Relaxed structures from a DFT study of an adlayer of OH on Al-terminated RuAl(100)

They can include metastable forms and reference structures, such as a clean host or a free molecule. Learned potentials proposed many of the starting structures, and made any amorphous part.

A slab (Al48H17O17Ru36), relaxed in rev-vdW-DF2 with the first 48 atoms held:
118
Lattice="10.7907 0 0 -4.1503 9.9606 0 0 0 25" pbc="T T F"
Al 0 0 6
Al 4.15 0.83 6
Al 8.3 1.66 6
Al 1.66 2.49 6
Al 5.81 3.32 6
Al -0.83 4.15 6
Al 3.32 4.98 6
Al 7.471 5.81 6
Al 0.83 6.64 6
Al 4.98 7.471 6
Al -1.66 8.3 6
Al 2.49 9.131 6
Ru 2.075 0.415 7.496
Ru 6.225 1.245 7.496
Ru -0.415 2.075 7.496
Ru 3.735 2.905 7.496
Ru 7.886 3.735 7.496
Ru 1.245 4.565 7.496
Ru 5.395 5.395 7.496
Ru -1.245 6.225 7.496
Ru 2.905 7.056 7.496
Ru 7.055 7.886 7.496
Ru 0.415 8.716 7.496
Ru 4.565 9.546 7.496
Al 0 0 8.993
Al 4.15 0.83 8.993
Al 8.3 1.66 8.993
Al 1.66 2.49 8.993
Al 5.81 3.32 8.993
Al -0.83 4.15 8.993
Al 3.32 4.98 8.993
Al 7.471 5.81 8.993
Al 0.83 6.64 8.993
Al 4.98 7.471 8.993
Al -1.66 8.3 8.993
Al 2.49 9.131 8.993
Ru 2.075 0.415 10.489
Ru 6.225 1.245 10.489
Ru -0.415 2.075 10.489
Ru 3.735 2.905 10.489
Ru 7.886 3.735 10.489
Ru 1.245 4.565 10.489
Ru 5.395 5.395 10.489
Ru -1.245 6.225 10.489
Ru 2.905 7.056 10.489
Ru 7.055 7.886 10.489
Ru 0.415 8.716 10.489
Ru 4.565 9.546 10.489
Al 1.678 2.484 11.871
Al 3.342 4.985 11.919
Al 4.938 7.501 11.886
Al 6.644 9.934 11.929
Al 4.165 0.831 11.98
Al 8.299 1.654 12.015
Al 5.803 3.327 11.998
Al -0.858 4.173 11.967
Al 7.481 5.793 11.952
Al 0.823 6.656 11.979
Al -1.707 8.316 12.004
Al 2.497 9.137 11.992
Ru -0.291 2.071 13.418
Ru 1.336 4.495 13.437
Ru 5.384 5.495 13.428
Ru 2.01 0.483 13.47
Ru 6.228 1.292 13.525
Ru 3.647 2.923 13.451
Ru 7.852 3.764 13.521
Ru -1.321 6.269 13.501
Ru 2.989 6.973 13.504
Ru 6.896 7.817 13.489
Ru 0.348 8.749 13.5
Ru 4.683 9.465 13.52
Al -0.731 4.129 14.725
Al 0.844 6.579 14.696
Al 2.518 9.106 14.701
Al 8.493 1.659 14.886
Al 5.617 3.402 15.036
Al 3.998 0.902 15.077
Al 7.293 5.87 15.121
Al -1.858 8.369 15.06
Al 3.324 4.732 15.248
Al 0.316 0.154 15.291
Al 1.801 2.45 15.398
Al 4.989 7.324 15.463
O 9.332 0.155 15.632
O 5.633 1.633 15.732
O 7.211 4.116 15.726
O -1.923 6.603 15.813
O -0.261 9.078 15.771
O 3.42 6.434 15.91
H 6.121 0.948 16.317
H 7.703 3.463 16.371
O 2.026 4.018 16.412
H -1.377 5.952 16.358
H 0.344 8.554 16.366
O 0.544 1.619 16.503
O 4.642 4.072 16.505
O -0.664 4.504 16.544
H 2.62 6.726 16.455
O 0.969 6.865 16.499
O -2.957 8.976 16.507
O 2.387 9.432 16.469
H 4.93 9.464 16.472
O 3.108 1.596 16.55
H 1.133 4.375 16.627
O 6.234 6.402 16.595
H -0.328 2.006 16.723
O 8.45 2.287 16.698
H -3.394 8.218 16.94
H 4.21 3.368 17.036
H 5.79 5.622 17.005
H -1.172 3.883 17.103
H 0.519 6.25 17.102
O 4.66 8.356 17.096
H 3.053 9.004 17.051
H 2.657 0.978 17.155
H 8.092 1.661 17.351
H 5.261 8.067 17.8

A slab (Al48H17O17Ru36), relaxed in rev-vdW-DF2 with the first 48 atoms held:
118
Lattice="10.7907 0 0 -4.1503 9.9606 0 0 0 25" pbc="T T F"
Al 0 0 6
Al 4.15 0.83 6
Al 8.3 1.66 6
Al 1.66 2.49 6
Al 5.81 3.32 6
Al -0.83 4.15 6
Al 3.32 4.98 6
Al 7.471 5.81 6
Al 0.83 6.64 6
Al 4.98 7.471 6
Al -1.66 8.3 6
Al 2.49 9.131 6
Ru 2.075 0.415 7.496
Ru 6.225 1.245 7.496
Ru -0.415 2.075 7.496
Ru 3.735 2.905 7.496
Ru 7.886 3.735 7.496
Ru 1.245 4.565 7.496
Ru 5.395 5.395 7.496
Ru -1.245 6.225 7.496
Ru 2.905 7.056 7.496
Ru 7.055 7.886 7.496
Ru 0.415 8.716 7.496
Ru 4.565 9.546 7.496
Al 0 0 8.993
Al 4.15 0.83 8.993
Al 8.3 1.66 8.993
Al 1.66 2.49 8.993
Al 5.81 3.32 8.993
Al -0.83 4.15 8.993
Al 3.32 4.98 8.993
Al 7.471 5.81 8.993
Al 0.83 6.64 8.993
Al 4.98 7.471 8.993
Al -1.66 8.3 8.993
Al 2.49 9.131 8.993
Ru 2.075 0.415 10.489
Ru 6.225 1.245 10.489
Ru -0.415 2.075 10.489
Ru 3.735 2.905 10.489
Ru 7.886 3.735 10.489
Ru 1.245 4.565 10.489
Ru 5.395 5.395 10.489
Ru -1.245 6.225 10.489
Ru 2.905 7.056 10.489
Ru 7.055 7.886 10.489
Ru 0.415 8.716 10.489
Ru 4.565 9.546 10.489
Al -1.588 8.316 11.849
Al 10.775 0.006 11.913
Al 7.418 5.766 11.916
Al 4.125 0.85 11.961
Al 8.319 1.681 11.981
Al 1.661 2.455 11.969
Al 5.782 3.369 11.992
Al -0.851 4.128 11.992
Al 3.367 4.988 11.982
Al 0.821 6.657 11.975
Al 5.009 7.466 11.989
Al 2.484 9.107 11.99
Ru 2.023 0.278 13.426
Ru 6.171 1.294 13.431
Ru -1.429 6.304 13.428
Ru 7.309 7.923 13.434
Ru -0.327 2.01 13.525
Ru 3.692 2.896 13.507
Ru 7.819 3.756 13.534
Ru 1.301 4.538 13.451
Ru 5.412 5.454 13.488
Ru 2.908 7.01 13.517
Ru 0.329 8.798 13.521
Ru 4.659 9.509 13.463
Al 8.301 1.568 14.741
Al -0.781 4.214 14.729
Al 0.661 6.615 14.707
Al 2.565 9.214 14.714
Al 4.893 7.62 15.102
Al 4.065 0.938 15.178
Al 1.727 2.448 15.193
Al 5.622 3.231 15.164
Al 7.626 5.899 15.229
Al 3.152 4.816 15.262
Al 6.763 9.575 15.326
O 5.896 6.225 15.733
O 0.202 1.429 15.848
O 7.202 4.074 15.837
O 3.378 6.599 15.97
O -0.05 9.164 15.952
H 5.446 5.553 16.339
O 2.741 1.425 16.441
H -0.614 1.71 16.356
O 5.368 1.763 16.357
H 7.743 3.445 16.384
O 4.573 4.257 16.43
H 0.809 9.053 16.449
O 1.977 3.899 16.471
O 0.376 6.806 16.541
H 2.657 7.031 16.475
O 5.456 8.771 16.533
H 6.045 1.094 16.617
O 8.531 1.917 16.563
O -0.72 4.284 16.591
O -2.664 9.108 16.556
O 2.496 9.295 16.55
H 1.062 4.197 16.692
H 1.878 0.037 16.788
O -2.322 6.466 16.791
H 0.213 5.927 16.945
Al -1.23 7.976 16.9
H 3.344 9.067 16.977
H -1.076 3.508 17.066
H -1.802 5.667 17.062
H 8.216 1.235 17.18
H 3.039 1.885 17.244
H 4.331 3.843 17.276
H 5.946 8.35 17.271
O -0.949 8.349 18.577
H -0.105 8.134 18.993

A slab (Al48H21O21Ru36), relaxed in rev-vdW-DF2 with the first 48 atoms held:
126
Lattice="10.7907 0 0 -4.1503 9.9606 0 0 0 25" pbc="T T F"
Al 0 0 6
Al 4.15 0.83 6
Al 8.3 1.66 6
Al 1.66 2.49 6
Al 5.81 3.32 6
Al -0.83 4.15 6
Al 3.32 4.98 6
Al 7.471 5.81 6
Al 0.83 6.64 6
Al 4.98 7.471 6
Al -1.66 8.3 6
Al 2.49 9.131 6
Ru 2.075 0.415 7.496
Ru 6.225 1.245 7.496
Ru -0.415 2.075 7.496
Ru 3.735 2.905 7.496
Ru 7.886 3.735 7.496
Ru 1.245 4.565 7.496
Ru 5.395 5.395 7.496
Ru -1.245 6.225 7.496
Ru 2.905 7.056 7.496
Ru 7.055 7.886 7.496
Ru 0.415 8.716 7.496
Ru 4.565 9.546 7.496
Al 0 0 8.993
Al 4.15 0.83 8.993
Al 8.3 1.66 8.993
Al 1.66 2.49 8.993
Al 5.81 3.32 8.993
Al -0.83 4.15 8.993
Al 3.32 4.98 8.993
Al 7.471 5.81 8.993
Al 0.83 6.64 8.993
Al 4.98 7.471 8.993
Al -1.66 8.3 8.993
Al 2.49 9.131 8.993
Ru 2.075 0.415 10.489
Ru 6.225 1.245 10.489
Ru -0.415 2.075 10.489
Ru 3.735 2.905 10.489
Ru 7.886 3.735 10.489
Ru 1.245 4.565 10.489
Ru 5.395 5.395 10.489
Ru -1.245 6.225 10.489
Ru 2.905 7.056 10.489
Ru 7.055 7.886 10.489
Ru 0.415 8.716 10.489
Ru 4.565 9.546 10.489
Al 1.66 2.489 11.944
Al 7.47 5.809 11.944
Al 2.49 9.129 11.944
Al 10.776 0.005 11.98
Al 4.15 0.803 11.965
Al 8.349 1.69 11.977
Al 5.796 3.325 11.98
Al -0.83 4.123 11.965
Al 3.369 5.011 11.976
Al 0.816 6.646 11.979
Al 4.98 7.443 11.965
Al -1.611 8.331 11.977
Ru 2.056 0.422 13.427
Ru 6.229 1.222 13.388
Ru 3.707 2.921 13.393
Ru 7.866 3.743 13.427
Ru 1.249 4.542 13.388
Ru -1.273 6.241 13.393
Ru 2.886 7.063 13.427
Ru 7.06 7.862 13.388
Ru 4.537 9.561 13.393
Ru -0.304 2.066 13.597
Ru 5.506 5.386 13.597
Ru 0.526 8.706 13.597
Al 8.404 1.67 14.923
Al 3.423 4.99 14.923
Al -1.557 8.311 14.923
Al 4.132 0.821 14.955
Al -0.849 4.141 14.955
Al 4.962 7.461 14.954
Al 10.734 0.036 15.06
Al 5.754 3.356 15.06
Al 0.773 6.676 15.061
O 6.608 1.769 15.56
O 4.151 2.613 15.588
O 1.628 5.089 15.559
O -0.83 5.933 15.588
O -3.353 8.41 15.56
O 4.981 9.253 15.588
O 2.361 0.838 15.664
O 8.172 4.158 15.663
O 3.191 7.478 15.663
Al 1.032 2.235 15.974
Al 6.843 5.556 15.973
Al 1.862 8.876 15.973
H 2.291 0.135 16.377
H 6.236 1.366 16.386
H 3.47 2.744 16.388
H 8.102 3.455 16.377
H 1.256 4.686 16.386
H -1.511 6.064 16.387
H 3.122 6.775 16.377
H 7.066 8.006 16.386
H 4.299 9.384 16.388
O 4.846 0.27 16.626
O -0.135 3.59 16.626
O 5.676 6.91 16.626
O 0.249 0.793 16.824
O 8.725 1.893 16.828
O 6.059 4.114 16.824
O 3.745 5.214 16.828
O 1.079 7.434 16.824
O -1.236 8.534 16.828
H 10.123 1.087 17.097
H 5.143 4.407 17.097
H 0.162 7.727 17.097
O 2.305 2.93 17.187
H -0.833 3.131 17.152
O 8.116 6.25 17.187
H 4.978 6.452 17.152
O 3.135 9.57 17.187
H -0.003 9.772 17.152
H 8.079 1.354 17.332
H 3.099 4.674 17.332
H -1.882 7.994 17.332
H 2.342 2.372 17.982
H 8.152 5.691 17.981
H 3.173 9.011 17.981

A slab (Al48H21O21Ru36), relaxed in rev-vdW-DF2 with the first 48 atoms held:
126
Lattice="10.7907 0 0 -4.1503 9.9606 0 0 0 25" pbc="T T F"
Al 0 0 6
Al 4.15 0.83 6
Al 8.3 1.66 6
Al 1.66 2.49 6
Al 5.81 3.32 6
Al -0.83 4.15 6
Al 3.32 4.98 6
Al 7.471 5.81 6
Al 0.83 6.64 6
Al 4.98 7.471 6
Al -1.66 8.3 6
Al 2.49 9.131 6
Ru 2.075 0.415 7.496
Ru 6.225 1.245 7.496
Ru -0.415 2.075 7.496
Ru 3.735 2.905 7.496
Ru 7.886 3.735 7.496
Ru 1.245 4.565 7.496
Ru 5.395 5.395 7.496
Ru -1.245 6.225 7.496
Ru 2.905 7.056 7.496
Ru 7.055 7.886 7.496
Ru 0.415 8.716 7.496
Ru 4.565 9.546 7.496
Al 0 0 8.993
Al 4.15 0.83 8.993
Al 8.3 1.66 8.993
Al 1.66 2.49 8.993
Al 5.81 3.32 8.993
Al -0.83 4.15 8.993
Al 3.32 4.98 8.993
Al 7.471 5.81 8.993
Al 0.83 6.64 8.993
Al 4.98 7.471 8.993
Al -1.66 8.3 8.993
Al 2.49 9.131 8.993
Ru 2.075 0.415 10.489
Ru 6.225 1.245 10.489
Ru -0.415 2.075 10.489
Ru 3.735 2.905 10.489
Ru 7.886 3.735 10.489
Ru 1.245 4.565 10.489
Ru 5.395 5.395 10.489
Ru -1.245 6.225 10.489
Ru 2.905 7.056 10.489
Ru 7.055 7.886 10.489
Ru 0.415 8.716 10.489
Ru 4.565 9.546 10.489
Al 2.483 9.123 11.929
Al 4.165 0.797 11.976
Al 8.352 1.714 11.963
Al 1.651 2.483 11.953
Al 5.81 3.317 11.982
Al -0.806 4.117 11.97
Al 3.36 4.999 11.953
Al 7.471 5.813 11.956
Al 0.795 6.636 11.974
Al 4.975 7.479 11.968
Al -1.613 8.318 11.99
Al 6.63 9.955 11.978
Ru 2.065 0.423 13.43
Ru 6.276 1.208 13.401
Ru 3.716 2.912 13.392
Ru 7.892 3.767 13.41
Ru 1.28 4.54 13.392
Ru -1.271 6.212 13.426
Ru 2.857 7.048 13.399
Ru 7.048 7.868 13.416
Ru 4.504 9.626 13.387
Ru 5.446 5.413 13.535
Ru -0.341 2.02 13.618
Ru 0.537 8.698 13.605
Al 3.465 4.969 14.93
Al 4.875 7.563 14.886
Al -1.57 8.306 14.895
Al 4.177 0.809 14.952
Al 5.83 3.305 14.953
Al -0.691 4.05 14.999
Al 10.712 0.053 15.098
Al 0.775 6.646 15.064
Al 8.53 1.797 15.294
O 6.708 1.702 15.614
O 4.239 2.598 15.588
O 8.4 3.675 15.615
O 1.688 5.076 15.583
O -0.783 5.799 15.582
O -3.375 8.438 15.556
O 4.907 9.35 15.603
O 2.417 0.824 15.666
Al 6.691 5.74 15.668
O 3.147 7.462 15.653
Al 1.836 8.846 16.025
Al 1.124 2.175 16.082
H -1.546 5.953 16.302
H 2.339 0.104 16.363
H 6.294 1.351 16.441
H 3.59 2.72 16.409
H 1.335 4.682 16.423
H 3.12 6.77 16.373
H 7.039 8.025 16.375
H 4.249 9.384 16.44
H 7.916 3.792 16.469
O 6.211 4.187 16.635
O 5.611 6.997 16.567
O 4.862 0.265 16.656
O -0.008 3.529 16.719
O 3.844 5.166 16.827
O 1.046 7.39 16.835
O -1.248 8.486 16.804
O 0.33 0.73 16.875
O 8.036 6.145 16.904
H 5.301 4.42 16.996
H 4.949 6.47 17.081
H 0.123 7.679 17.096
H 10.208 1.016 17.224
O 8.84 1.712 17.156
O 2.434 2.877 17.248
H 0.013 9.796 17.199
H -0.716 3.123 17.275
H 3.225 4.61 17.348
H -1.928 7.986 17.292
O 3.11 9.449 17.287
H 8.21 1.118 17.612
H 7.872 5.653 17.725
H 3.202 8.796 18
H 2.506 2.334 18.051

A slab (Al48H21O21Ru36), relaxed in rev-vdW-DF2 with the first 48 atoms held:
126
Lattice="10.7907 0 0 -4.1503 9.9606 0 0 0 25" pbc="T T F"
Al 0 0 6
Al 4.15 0.83 6
Al 8.3 1.66 6
Al 1.66 2.49 6
Al 5.81 3.32 6
Al -0.83 4.15 6
Al 3.32 4.98 6
Al 7.471 5.81 6
Al 0.83 6.64 6
Al 4.98 7.471 6
Al -1.66 8.3 6
Al 2.49 9.131 6
Ru 2.075 0.415 7.496
Ru 6.225 1.245 7.496
Ru -0.415 2.075 7.496
Ru 3.735 2.905 7.496
Ru 7.886 3.735 7.496
Ru 1.245 4.565 7.496
Ru 5.395 5.395 7.496
Ru -1.245 6.225 7.496
Ru 2.905 7.056 7.496
Ru 7.055 7.886 7.496
Ru 0.415 8.716 7.496
Ru 4.565 9.546 7.496
Al 0 0 8.993
Al 4.15 0.83 8.993
Al 8.3 1.66 8.993
Al 1.66 2.49 8.993
Al 5.81 3.32 8.993
Al -0.83 4.15 8.993
Al 3.32 4.98 8.993
Al 7.471 5.81 8.993
Al 0.83 6.64 8.993
Al 4.98 7.471 8.993
Al -1.66 8.3 8.993
Al 2.49 9.131 8.993
Ru 2.075 0.415 10.489
Ru 6.225 1.245 10.489
Ru -0.415 2.075 10.489
Ru 3.735 2.905 10.489
Ru 7.886 3.735 10.489
Ru 1.245 4.565 10.489
Ru 5.395 5.395 10.489
Ru -1.245 6.225 10.489
Ru 2.905 7.056 10.489
Ru 7.055 7.886 10.489
Ru 0.415 8.716 10.489
Ru 4.565 9.546 10.489
Al 0.011 0.022 11.926
Al 0.829 6.643 11.941
Al 4.955 7.417 11.929
Al 4.165 0.79 11.977
Al 8.348 1.642 11.982
Al 1.666 2.527 11.975
Al 5.81 3.329 11.968
Al -0.851 4.087 11.985
Al 3.325 4.961 11.973
Al 7.482 5.806 11.981
Al -1.655 8.294 11.976
Al 2.49 9.158 11.978
Ru 2.066 0.45 13.4
Ru 6.248 1.267 13.44
Ru 3.769 2.894 13.428
Ru 7.856 3.705 13.428
Ru 1.169 4.599 13.421
Ru -1.212 6.207 13.422
Ru 2.883 7.072 13.381
Ru 6.97 7.913 13.366
Ru 4.644 9.485 13.392
Ru -0.324 2.013 13.612
Ru 5.419 5.407 13.551
Ru 0.436 8.634 13.561
Al 4.219 0.713 14.895
Al 3.314 4.97 14.897
Al -1.767 8.332 14.883
Al 8.505 1.53 15.026
Al 7.469 5.827 14.965
Al 2.567 9.119 14.965
Al 1.593 2.539 15.106
Al -0.877 3.928 15.213
Al 4.984 7.162 15.31
O 6.874 0.892 15.577
O 3.381 2.297 15.554
O 8.18 3.246 15.607
Al 5.666 3.98 15.63
O 1.711 4.328 15.58
O -1.529 5.635 15.607
O 3.164 6.659 15.622
O 7.397 7.579 15.605
Al 0.622 7.442 15.749
O 4.426 8.888 15.651
O -2.343 9.959 15.661
Al 0.11 0.644 16.214
H 6.429 1.548 16.308
H 1.365 4.974 16.341
H 2.467 0.301 16.351
H 3.634 2.83 16.358
H 7.876 3.716 16.431
H -1.346 6.141 16.436
H 2.882 7.025 16.492
H 7.152 8.121 16.47
H 4.551 9.357 16.511
O 4.114 4.456 16.592
O 6.886 5.025 16.627
O -0.975 7.906 16.609
O 1.89 8.498 16.666
O 4.214 0.314 16.799
O 9.214 1.153 16.793
O 1.143 1.965 16.907
O 5.805 2.57 16.876
O 0.828 6.065 16.994
H 1.329 9.265 17.001
O -0.6 3.715 17.08
H 6.329 5.755 17.088
H -0.767 8.723 17.121
H 0.528 2.722 17.216
H 4.293 5.224 17.184
O 5.228 6.821 17.153
H 4.437 1.13 17.288
H 9.299 1.99 17.307
O 6.694 9.156 17.402
H -0.304 4.543 17.502
H 5.552 7.602 17.644
H 6.19 2.921 17.696
H 1.279 6.401 17.786
H -3.437 9.246 18.109

A slab (Al48H21O21Ru36), relaxed in rev-vdW-DF2 with the first 48 atoms held:
126
Lattice="10.7907 0 0 -4.1503 9.9606 0 0 0 25" pbc="T T F"
Al 0 0 6
Al 4.15 0.83 6
Al 8.3 1.66 6
Al 1.66 2.49 6
Al 5.81 3.32 6
Al -0.83 4.15 6
Al 3.32 4.98 6
Al 7.471 5.81 6
Al 0.83 6.64 6
Al 4.98 7.471 6
Al -1.66 8.3 6
Al 2.49 9.131 6
Ru 2.075 0.415 7.496
Ru 6.225 1.245 7.496
Ru -0.415 2.075 7.496
Ru 3.735 2.905 7.496
Ru 7.886 3.735 7.496
Ru 1.245 4.565 7.496
Ru 5.395 5.395 7.496
Ru -1.245 6.225 7.496
Ru 2.905 7.056 7.496
Ru 7.055 7.886 7.496
Ru 0.415 8.716 7.496
Ru 4.565 9.546 7.496
Al 0 0 8.993
Al 4.15 0.83 8.993
Al 8.3 1.66 8.993
Al 1.66 2.49 8.993
Al 5.81 3.32 8.993
Al -0.83 4.15 8.993
Al 3.32 4.98 8.993
Al 7.471 5.81 8.993
Al 0.83 6.64 8.993
Al 4.98 7.471 8.993
Al -1.66 8.3 8.993
Al 2.49 9.131 8.993
Ru 2.075 0.415 10.489
Ru 6.225 1.245 10.489
Ru -0.415 2.075 10.489
Ru 3.735 2.905 10.489
Ru 7.886 3.735 10.489
Ru 1.245 4.565 10.489
Ru 5.395 5.395 10.489
Ru -1.245 6.225 10.489
Ru 2.905 7.056 10.489
Ru 7.055 7.886 10.489
Ru 0.415 8.716 10.489
Ru 4.565 9.546 10.489
Al 8.334 1.684 11.948
Al 1.66 2.518 11.938
Al 4.168 0.803 11.962
Al 5.809 3.336 11.964
Al -0.835 4.137 11.988
Al 3.367 4.993 12
Al 7.46 5.832 11.959
Al 0.798 6.657 11.973
Al 4.994 7.434 11.983
Al -1.609 8.288 11.957
Al 2.495 9.119 11.958
Al 6.627 9.96 11.967
Ru 2.104 0.403 13.31
Ru 6.237 1.217 13.371
Ru 3.747 2.89 13.449
Ru 7.851 3.734 13.423
Ru 1.228 4.587 13.413
Ru -1.31 6.262 13.422
Ru 2.873 7.063 13.433
Ru 7.086 7.925 13.433
Ru 4.562 9.557 13.382
Ru -0.374 2.021 13.555
Ru 5.513 5.379 13.625
Ru 0.504 8.697 13.62
Al 8.342 1.641 14.846
Al 1.662 2.432 14.757
Al 3.397 4.977 14.918
Al 4.938 7.496 14.937
Al -0.855 4.068 15.03
Al 4.328 0.714 15.109
Al 5.742 3.312 15.12
Al 0.699 6.716 15.123
Al -1.586 8.519 15.126
O 1.563 5.133 15.53
O -3.431 8.696 15.499
O 2.563 0.445 15.612
O 4.232 2.46 15.611
O -0.901 5.895 15.557
O 4.942 9.267 15.587
Al 10.535 0.464 15.691
O 6.692 1.773 15.683
O 8.118 4.107 15.663
O 3.187 7.429 15.723
Al 6.798 5.552 15.994
H 6.963 8.123 16.209
H 1.137 4.571 16.251
H -1.552 6.035 16.344
Al 1.93 8.729 16.304
H 7.965 3.469 16.395
H 3.232 6.676 16.409
H 4.27 9.353 16.413
H 2.092 0.378 16.507
H 6.399 1.395 16.543
H 3.107 2.595 16.497
O 9.116 1.545 16.564
O 2.084 2.805 16.617
O 5.744 6.992 16.575
O -0.287 3.735 16.804
O 3.695 5.15 16.8
O 4.956 0.161 16.85
H 9.643 2.347 16.855
O 6.009 4.129 16.856
O 1.006 7.309 16.919
O -1.272 8.289 16.96
H 5.078 4.429 17.102
H 1.563 2.128 17.151
H 0.059 7.635 17.157
O 0.721 0.696 17.264
H 2.965 4.75 17.303
O 8.053 6.124 17.274
H 0.043 9.734 17.339
H -0.611 4.405 17.429
H 5.305 7.029 17.443
H -1.921 7.702 17.407
O 3.274 9.278 17.388
H 7.378 0.13 17.914
H 8.059 5.496 18.015
H 0.23 0.619 18.096
